Relaxed structures from a DFT study of the gas-phase reaction NH3 + Si(OCH3)(OSiH3)3 → Si(OH)(OSiH3)3 + CH3NH2; second reactant: a molecular model of a methoxy group, surface modeled: silica

They can include metastable forms and fragments. Learned potentials proposed many of the starting structures.

A free molecule (1 C, 5 H and 1 N atoms, singlet), relaxed in ωB97X-D3(BJ):
7
pbc="F F F"
C 0.408 -0.238 0.323
H 0.163 -1.222 0.752
H 1.23 -0.381 -0.405
H 0.79 0.387 1.145
N -0.805 0.368 -0.224
H -0.606 1.282 -0.615
H -1.181 -0.196 -0.977

The products' complex (1 C, 15 H, 1 N, 4 O and 4 Si atoms, singlet), relaxed in ωB97X-D3(BJ):
25
pbc="F F F"
N 1.943 -1.972 0.667
H 2.626 -1.995 -0.082
H 2.009 -2.859 1.154
H 0.327 -1.698 0.017
C 2.211 -0.853 1.581
H 3.202 -0.896 2.064
H 2.137 0.093 1.025
H 1.439 -0.832 2.363
O -0.56 -1.395 -0.321
Si -0.947 0.161 -0.134
O 0.197 1.145 -0.774
Si 1.149 1.012 -2.103
H 2.281 0.086 -1.823
H 1.696 2.352 -2.423
H 0.378 0.489 -3.259
O -1.078 0.602 1.426
Si -0.715 1.972 2.252
H -1.339 1.873 3.595
H -1.231 3.172 1.547
H 0.758 2.1 2.413
O -2.36 0.402 -0.893
Si -3.308 -0.538 -1.852
H -3.836 -1.7 -1.093
H -2.541 -1.023 -3.028
H -4.44 0.301 -2.317
